Relaxed structures: amorphous Sb40P15As10Te35

A learned potential made each cell by melting and quenching, and DFT then relaxed it at 0 K.

A cell of the glass, with its volume free (As10P15Sb39Te34), relaxed in r2SCAN+rVV10:
98
Lattice="14.5237 0 0 0 14.5237 0 0 0 14.5237" pbc="T T T"
Sb 1.458 6.197 0.391
Te 4.701 3.304 0.76
Sb 7.552 4.402 0.979
Sb 10.461 14.432 1.153
As 1.336 3.758 1.521
Te 10.179 5.878 1.496
Te 7.792 13.604 1.633
P 5.985 6.649 1.773
P 13.584 3.843 1.854
Te 13.94 14.511 1.969
Te 1.67 11.216 2.139
P 7.024 8.541 2.229
As 4.945 9.724 2.2
Te 13.938 7.797 2.413
Sb 8.964 11.046 2.432
Te 11.496 12.237 2.608
P 4.061 6.622 2.788
Te 3.285 0.605 3.116
Sb 5.384 12.094 3.523
Te 7.315 2.91 3.674
Sb 13.523 2.083 3.785
Sb 13.709 5.432 3.89
Te 10.394 8.456 3.923
Te 10.689 2.231 3.983
Sb 4.212 4.095 3.961
Sb 1.341 13.311 4.085
Sb 10.701 5.196 4.15
Sb 1.212 9.296 4.211
P 4.566 7.505 4.731
Sb 7.19 8.241 4.782
As 7.736 5.004 5.173
Te 13.695 10.976 5.232
Te 7.486 11.092 5.172
As 3.618 1.74 5.492
Sb 1.902 5.096 5.464
Te 3.447 11.66 5.589
Te 6.737 0.014 5.869
As 5.289 5.572 5.912
P 1.538 2.641 6.026
Sb 11.58 9.413 6.295
Sb 13.027 0.624 6.63
Sb 13.147 7.051 6.618
Te 11.01 13.185 6.72
As 11.361 4.017 7.229
Te 0.788 13.846 7.587
Sb 8.742 4.419 7.731
Te 0.752 8.5 7.732
Sb 4.763 13.593 7.652
Sb 8.91 0.218 7.838
Te 4.284 9.132 7.817
P 9.753 6.826 7.897
Sb 2.498 6.276 8.29
P 6.272 11.588 8.38
P 11.737 6 8.505
Sb 1.946 2.316 8.552
As 9.583 10.905 8.635
Te 4.558 3.721 8.656
Sb 12.481 2.268 9.016
Te 0.272 4.593 9.116
P 7.968 9.258 9.095
P 8.097 12.659 9.185
As 13.024 10.997 9.347
Sb 5.613 7.555 9.688
P 9.06 7.544 9.895
Te 6.019 0.672 10.044
Te 10.631 0.584 10.437
P 10.974 10.742 10.528
P 5.525 11.239 10.455
Sb 13.627 13.362 10.548
Sb 2.566 10.118 10.618
As 11.119 8.384 10.667
Sb 14.33 9.054 10.667
Te 1.956 13.322 10.873
Sb 3.072 7.259 11
P 6.802 9.488 10.975
Sb 8.786 2.943 11.056
Sb 5.978 4.402 11.211
Te 10.881 4.764 11.396
Sb 6.985 13.077 11.638
Te 2.529 2.689 11.962
Sb 5.326 1.998 12.743
Te 13.372 1.595 12.861
Sb 3.677 5.215 13.119
Te 13.812 5.957 13.104
Te 7.691 6.437 13.1
Sb 10.283 13.041 13.063
Sb 10.89 8.304 13.353
Sb 13.153 12.722 13.384
Te 13.385 9.825 13.47
Te 2.513 9.911 13.518
Te 8.461 2.004 13.706
Sb 2.064 12.979 13.679
Te 9.157 10.519 13.871
Te 4.848 13.324 14.011
Sb 12.021 3.95 14.146
As 5.438 7.267 14.1
Sb 5.344 10.22 14.101
Sb 1.275 1.567 14.32

A cell of the glass, with its volume free (As10P15Sb41Te36), relaxed in r2SCAN+rVV10:
102
Lattice="14.7886 0 0 0 14.7886 0 0 0 14.7886" pbc="T T T"
Sb 1.299 2.321 0.084
Te 14.223 8.808 0.156
Te 13.3 5.09 0.404
Te 14.014 0.314 0.458
Sb 3.044 9.637 0.539
As 5.139 11.351 0.531
As 11.02 6.52 0.575
Te 8.765 2.781 0.652
Te 4.056 4.125 0.818
Sb 10.605 13.796 1.093
Sb 6.11 6.247 1.174
Te 8.319 8.249 1.525
Sb 3.655 14.234 1.582
Te 8.181 12.496 1.954
Sb 12.261 8.377 2.125
Te 12.467 11.986 2.118
Te 1.579 11.752 2.196
As 2.214 1.539 2.488
As 11.782 2.576 2.468
Te 6.056 0.823 2.564
Te 1.633 5.895 2.817
Sb 3.295 8.183 3.141
Sb 14.752 0.26 3.229
Sb 13.585 5.965 3.154
Sb 4.706 3.172 3.42
Sb 11.342 0.185 3.639
P 10.699 4.265 3.727
Sb 9.412 10.603 3.691
As 13.882 2.824 3.75
Te 7.055 4.882 3.933
Te 5.136 11.131 4.135
P 8.826 3.113 4.199
Sb 1.109 9.781 4.163
Sb 7.154 8.937 4.371
Sb 8.659 14.658 4.528
Te 3.186 14.318 5.045
Te 9.755 7.303 5.117
P 12.762 2.453 5.801
Sb 12.316 9.96 5.843
As 2.438 2.762 5.872
P 11.311 4.117 5.882
Sb 3.287 10.248 6.042
Te 9.519 12.347 5.967
Te 13.955 12.319 6
As 5.669 14.326 5.991
P 9.255 3.199 6.377
Te 13.999 7.7 6.445
P 0.824 4.398 6.519
Te 4.401 6.585 6.489
Te 0.721 0.924 6.736
P 9.531 1.027 6.69
P 5.79 1.809 6.745
Te 7.258 9.636 7.336
P 14.155 3.003 7.44
Sb 2.773 12.779 7.459
P 3.945 2.524 7.697
Sb 6.634 5.247 7.704
Sb 8.793 7.257 7.727
P 5.323 13.094 8.013
P 8.134 14.774 8.057
Sb 4.798 8.656 8.443
Te 11.15 10.338 8.402
Te 13.442 13.651 8.409
Sb 1.838 5.791 8.462
Sb 11.482 1.06 8.738
Sb 0.716 9.961 8.744
P 3.258 0.728 8.781
P 6.618 1.463 8.772
Sb 12.476 6.885 8.757
P 5.184 14.714 9.554
Te 9.803 3.76 9.84
As 9.598 14.287 9.862
As 14.39 5.378 9.973
Te 5.954 6.605 10.114
Sb 13.076 9.344 10.221
Te 1.627 12.259 10.214
Sb 3.522 4.278 10.31
Te 1.877 1.909 10.496
Sb 2.154 8.369 10.715
Sb 9.127 10.34 11.042
Te 6.248 10.713 11.074
Te 12.983 0.804 11.253
Sb 8.496 1.459 11.362
Te 9.013 7.607 11.702
Sb 13.787 3.432 11.873
As 0.257 6.83 11.871
Te 6.199 3.81 12.268
Sb 11.076 4.343 12.299
Te 12.27 12.253 12.538
Te 1.943 10.601 12.615
Te 2.247 5.299 12.689
Sb 4.885 12.526 12.889
Sb 11.532 7.922 13.082
Sb 10.603 1.684 13.389
Te 7.244 14.106 13.437
Sb 3.192 0.463 13.633
Te 4.922 7.678 13.72
Sb 10.359 10.583 13.675
Sb 8.012 5.091 14.03
Sb 6.919 9.667 14.161
Sb 5.712 1.795 14.35
Sb 14.214 11.719 14.674

A cell of the glass, with its volume free (As10P15Sb39Te34), relaxed in r2SCAN+rVV10:
98
Lattice="14.5511 0 0 0 14.5511 0 0 0 14.5511" pbc="T T T"
P 12.183 7.758 0.01
Sb 1.624 9.33 0.006
Te 9.827 10.027 0.241
P 6.467 11.216 0.44
Sb 0.488 13.511 0.398
As 8.905 5.982 0.51
Te 1.988 3.722 0.999
P 8.422 11.805 1.261
Sb 10.347 3.994 1.519
As 6.292 9.223 1.628
Sb 3.157 1.305 1.926
Sb 5.292 13 1.98
Sb 14.049 2.692 2.148
Te 2.919 11.504 2.081
Te 7.349 1.207 2.324
As 11.833 7.891 2.315
Te 14.497 7.982 2.515
Sb 8.849 8.555 2.508
Te 3.214 7.239 2.964
P 11.69 5.643 3.061
Te 6.085 4.819 3.369
Te 10.87 12.307 3.365
As 14.34 13.391 3.44
Sb 8.661 3.48 3.836
Sb 4.692 9.5 3.803
Sb 5.106 2.175 3.943
Sb 1.131 1.148 4.045
Te 11.361 1.551 3.956
Sb 14.053 4.841 4.079
Te 6.488 12.266 4.531
Sb 8.74 14.119 4.516
Sb 9.468 10.375 4.905
Te 10.194 5.843 5.047
Sb 1.202 11.661 5.009
Sb 14.474 9.012 5.163
Te 6.856 8.094 5.308
Sb 12.518 13.761 5.326
Te 2.403 3.973 5.408
Sb 12.171 3.69 5.978
Sb 2.674 6.986 5.993
Te 11.814 9.023 5.975
Te 3.256 13.93 6.216
Sb 5.373 5.935 6.294
P 7.942 1.552 6.851
Te 3.41 9.862 6.881
Te 14.04 1.562 7.133
As 14.162 11.832 7.177
Te 9.747 12.765 7.192
P 7.783 3.778 7.368
Sb 4.407 1.737 7.572
Te 13.853 5.679 7.662
P 9.871 1.396 7.964
Sb 1.268 3.757 8.205
Sb 7.262 11.91 8.245
Sb 1.085 13.889 8.158
P 6.625 0.52 8.269
P 9.707 3.668 8.507
As 7.975 9.299 8.587
Sb 1.117 9.966 8.562
As 5.084 7.096 8.836
P 6.222 3.644 8.894
Te 2.488 6.579 9.011
Te 10.121 6.902 9.595
Te 11.84 10.7 9.729
As 3.072 0.982 9.809
P 9.066 2.106 9.894
P 6.837 1.868 10.01
Sb 12.566 2.219 10.041
Sb 5.717 9.419 10.078
Sb 4.316 13.197 10.242
Te 13.465 14.165 10.538
Sb 6.634 5.666 10.588
Sb 12.675 6.384 10.666
Sb 10.622 13.625 10.662
Sb 9.498 9.477 10.778
Sb 1.693 11.896 10.753
Te 7.69 12.404 10.98
Sb 13.679 9.085 11.215
Te 0.128 3.531 11.38
As 10.371 1.636 11.722
Te 4.135 5.035 11.846
Sb 2.799 2.152 12.334
Te 3.21 9.99 12.272
Te 6.929 8.227 12.427
As 1.795 14.158 12.709
P 11.85 5.251 12.866
Te 0.832 6.861 13.134
Sb 4.287 13.334 13.157
Sb 11.162 12.729 13.348
Te 5.383 1.408 13.476
Te 7.851 4.128 13.461
P 10.436 6.864 13.478
Te 13.934 11.004 13.884
Te 8.725 13.801 14.268
P 13.384 5.889 14.38
Sb 4.88 7.722 14.388
Te 12.584 0.352 14.458
Sb 5.245 4.705 14.472

A cell of the glass, with its volume free (As10P15Sb41Te36), relaxed in r2SCAN+rVV10:
102
Lattice="14.8198 0 0 0 14.8198 0 0 0 14.8198" pbc="T T T"
P 10.676 1.809 0.057
As 3.554 13.822 0.179
Sb 7.622 9.716 0.489
Sb 11.659 10.831 0.482
Te 9.125 12.769 0.662
Sb 5.056 3.708 0.84
Sb 14.752 0.996 1.134
Sb 9.414 3.662 1.472
Sb 11.023 14.639 1.663
Sb 5.762 6.434 1.847
Te 10.485 8.557 1.818
Te 2.284 6.755 1.859
Sb 5.609 13.866 1.902
Te 13.461 5.226 2.078
Sb 2.283 10.675 2.244
As 0.563 12.72 2.251
Sb 14.791 8.93 2.418
Te 1.928 2.562 2.553
Te 5.685 9.635 2.652
Sb 5.494 1.845 2.99
Te 8.245 6.429 3.295
Te 13.283 11.361 3.3
Te 8.321 1.983 3.436
As 13.495 0.524 3.49
Sb 0.902 5.126 3.87
Sb 4.111 12.677 4.097
P 1.65 13.623 4.146
Sb 11.935 2.584 4.28
Te 4.314 5.246 4.385
Sb 10.797 9.499 4.468
Te 8.189 13.003 4.49
Sb 7.691 8.832 4.752
Sb 0.781 1.242 5.058
Sb 12.254 7.041 5.063
Te 0.192 8.026 5.103
Sb 10.853 13.315 5.561
Te 4.155 0.223 5.763
P 7.284 5.098 5.785
P 0.987 12.318 5.83
Te 13.823 3.676 6.029
As 4.431 7.239 6.039
Te 10.732 1.144 6.464
Te 9.733 5.202 6.519
P 6.675 7.048 6.652
Te 6.818 11.863 6.661
Sb 3.91 3.293 6.934
Te 14.205 13.927 6.902
P 2.881 12.119 7.012
Sb 13.266 10.169 7.472
Sb 6.319 14.612 7.529
P 2.327 10.104 7.654
Sb 9.716 7.741 7.824
Sb 6.648 3.567 7.874
Sb 12.581 7.374 7.903
Te 3.143 5.858 8.113
Sb 9.749 12.039 8.08
P 4.212 9.958 8.756
P 2.897 13.061 9.07
Te 2.732 1.9 9.184
As 0.532 10.263 9.181
Sb 5.915 5.989 9.344
As 4.478 14.771 9.575
Te 12.133 11.537 9.718
Te 9.058 14.223 9.69
Sb 0.199 12.865 9.847
Te 10.7 2.5 9.915
Te 14.284 3.288 10
Te 7.437 10.193 9.982
P 3.89 8.312 10.128
P 3.946 11.529 10.305
Sb 11.832 5.084 10.375
Te 9.033 6.742 10.353
P 6.087 12.263 10.378
Te 0.178 6.997 10.822
Sb 6.32 2.207 10.918
Sb 1.776 4.656 11.072
Sb 1.997 8.963 11.727
Te 5.163 4.657 11.808
Sb 13.481 1.137 11.901
Sb 8.819 3.315 11.861
Sb 12.106 8.394 11.922
Sb 5.837 8.467 11.896
Te 1.353 0.407 12.505
P 6.513 12.466 12.552
Sb 9.905 13.071 12.556
Sb 0.449 12.542 12.841
As 4.669 13.975 12.816
Te 9.929 10.01 13.012
As 9.24 1.01 13.204
P 5.553 1.26 13.233
Te 11.778 5.793 13.178
Te 3.515 7.332 13.471
As 5.58 10.583 13.598
Te 13.882 9.605 13.745
Te 1.343 3.82 13.837
Te 12.607 13.682 14.091
Sb 13.209 2.89 14.246
Sb 2.86 11.304 14.263
Te 7.497 7.024 14.353
P 7.292 1.126 14.545
As 7.419 3.48 14.543
Sb 0.249 6.263 14.756

A cell of the glass, with its volume free (As10P15Sb39Te34), relaxed in r2SCAN+rVV10:
98
Lattice="14.5593 0 0 0 14.5593 0 0 0 14.5593" pbc="T T T"
Te 2.799 2.313 0.093
Sb 5.485 7.923 0.063
Te 0.868 8.819 0.249
P 0.427 1.472 0.272
As 7.229 1.81 0.344
Sb 2.365 5.1 0.306
Sb 13.275 10.627 0.422
Te 5.333 11.012 1.178
Te 10.466 4.423 1.353
Te 7.901 7.264 1.399
Te 11.592 0.73 1.549
Te 11.871 8.366 1.56
P 7.742 14.49 1.598
P 0.994 14.513 1.801
Te 9.284 11.291 1.988
Te 3.994 7.558 2.436
Sb 2.366 9.854 2.446
Sb 5.357 13.972 2.446
Sb 7.353 3.427 2.501
Sb 13.367 13.488 2.779
Te 14.475 3.823 2.908
Te 4.882 2.25 3.398
Sb 11.908 2.766 3.524
Sb 7.274 10.166 3.691
Sb 1.342 1.367 3.973
Sb 10.053 7.26 4.154
Sb 9.106 14.092 4.277
Te 2.284 12.878 4.377
As 8.615 2.164 4.587
Te 3.099 5.387 4.843
Sb 6.558 12.751 4.871
Sb 1.363 8.756 4.992
Te 12.701 7.199 5.147
Te 13.423 0.566 5.209
Te 6.739 5.57 5.226
Sb 0.17 11.368 5.455
As 8.839 9.132 5.678
Sb 0.412 4.813 5.798
Sb 6.323 1.629 5.852
Te 4.043 9.302 5.917
Sb 9.437 5.064 5.998
Sb 10.754 10.945 6.027
P 9.923 14.302 6.803
As 1.679 2.75 7.005
Sb 3.974 11.938 6.985
As 6.22 3.909 7.186
Te 12.404 3.495 7.444
Sb 3.58 4.657 7.544
P 9.229 12.386 7.641
P 8.418 0.982 7.825
Sb 12.318 6.93 7.993
Sb 1.66 14.344 8.042
Te 1.233 11.444 8.094
Te 12.204 9.807 8.162
Te 9.36 6.679 8.342
Sb 7.182 9.743 8.289
Te 0.994 6.653 8.362
Te 5.655 7.022 8.645
As 6.966 13.822 8.614
Sb 0.078 3.261 9.123
Sb 3.188 8.454 9.11
Te 5.287 1.226 9.408
P 11.125 0.047 9.474
P 9.648 1.655 9.601
Te 5.065 11.108 9.631
P 10.079 12.643 9.743
As 14.448 0.645 9.871
Sb 9.059 9.609 10.371
Sb 3.123 13.826 10.608
P 7.465 3.9 10.663
Sb 12.967 11.988 10.67
Sb 10.947 4.575 10.807
As 7.997 13.242 10.818
Te 3.603 3.894 10.912
P 8.529 0.916 11.343
Sb 5.693 5.753 11.366
P 6.605 2.005 11.466
Te 1.133 11.557 11.547
P 1.5 1.065 11.55
Te 13.388 8.21 11.583
Sb 12.263 14.51 11.854
Sb 1.577 5.597 11.994
Te 3.161 7.915 11.963
P 8.818 4.442 12.351
Te 7.143 9.799 12.384
Sb 11.059 6.923 12.485
Te 12.863 3.341 12.604
As 12.014 10.363 12.586
Te 5.105 14.207 13.238
P 0.471 14.548 13.19
Sb 3.964 11.686 13.342
Sb 9.643 2.38 13.73
Te 10.594 12.942 13.675
As 1.346 12.522 13.999
Sb 7.574 12.557 14.412
Te 5.176 4.989 14.458
Sb 12.684 5.573 14.47
Sb 9.486 9.095 14.537

A cell of the glass, with its volume free (As10P15Sb41Te36), relaxed in r2SCAN+rVV10:
102
Lattice="14.8297 0 0 0 14.8297 0 0 0 14.8297" pbc="T T T"
Te 4.296 7.321 0.07
P 10.271 8.139 0.103
Sb 4.7 14.438 0.146
Te 0.241 0.465 0.166
P 11.621 9.855 0.197
Sb 7.083 7.896 0.506
Sb 6.526 3.708 0.633
Sb 7.004 12.819 0.867
As 8.991 2.742 0.998
Sb 3.568 10.179 1.134
Te 12.608 2.853 1.181
Te 13.751 6.585 1.256
P 13.001 12.443 1.253
Te 2.664 12.977 1.501
As 11.119 6.5 1.553
P 9.73 12.001 1.633
P 10.22 14.189 1.84
Sb 14.336 9.238 2.063
P 11.632 10.948 2.186
Sb 5.23 1.566 2.282
Te 3.235 5.911 2.293
P 12.271 14.112 2.544
Te 6.053 10.848 2.605
Te 1.495 2.661 2.815
Sb 7.166 6.238 2.861
As 7.419 0.289 3.262
Sb 9.548 4.036 3.462
Te 12.356 3.644 3.819
Sb 9.332 8.059 3.843
Sb 4.855 7.684 3.861
Te 1.655 9.151 4.043
Sb 11.56 12.728 4.682
Te 14.355 12.397 4.757
Sb 0.37 0.979 4.889
Sb 2.695 4.15 4.872
Te 2.69 14.09 4.93
As 5.185 3.089 4.996
Te 8.491 1.921 5.063
Te 12.306 8.719 5.1
Te 8.172 10.224 5.4
Te 6.419 13.867 5.351
Te 9.575 6.12 5.877
Sb 11.217 0.498 6.099
Sb 14.757 9.933 6.228
Sb 4.574 0.947 6.438
Te 4.359 6.621 6.407
Sb 12.733 6.282 6.493
Sb 4.477 10.996 6.672
Te 1.237 2.706 6.917
Sb 6.152 4.345 7.237
Te 0.798 6.936 7.358
Sb 9.914 9.52 7.584
Sb 6.168 8.806 7.711
P 2.098 11.128 7.658
Te 13.711 14.741 7.67
Te 10.974 3.278 7.848
Te 11.536 11.805 7.942
Sb 2.29 13.735 8.008
Sb 9.56 13.901 8.082
Te 4.988 12.876 8.742
Te 7.642 1.844 8.905
As 4.124 3.937 8.987
As 12.083 7.183 8.97
Te 7.851 10.627 9.277
Te 8.17 6.168 9.407
Sb 12.549 1.637 9.586
P 0.806 7.778 9.706
As 14.629 9.892 9.678
Sb 5.021 1.516 9.791
P 2.02 10.678 9.857
Sb 10.72 5.141 10.101
Te 4.947 8.124 10.286
P 13.897 6.626 10.361
P 1.49 12.784 10.414
As 10.745 14.681 10.399
Sb 0.452 4.312 10.461
Sb 5.203 5.035 11.217
Te 14 12.912 11.197
Sb 9.332 1.919 11.336
Sb 7.636 8.321 11.264
Te 10.934 9.948 11.286
Sb 1.564 1.288 11.377
Te 7.539 13.272 11.664
As 2.775 13.746 12.11
Te 2.479 5.433 12.176
Sb 13.674 9.837 12.272
P 13.554 7.216 12.433
Sb 10.939 7.366 12.491
Sb 13.734 1.111 12.57
Te 5.609 2.469 12.69
Sb 14.235 3.927 13.178
Te 4.304 10.67 13.229
Te 7.758 5.951 13.42
Sb 7.122 11.058 13.374
Sb 8.308 0.394 13.58
Sb 2.07 2.877 13.749
Sb 0.962 12.783 13.928
P 11.939 12.816 14.065
P 10.219 11.481 14.33
As 10.868 0.017 14.51
Te 1.09 9.223 14.544
Sb 10.661 4.439 14.607
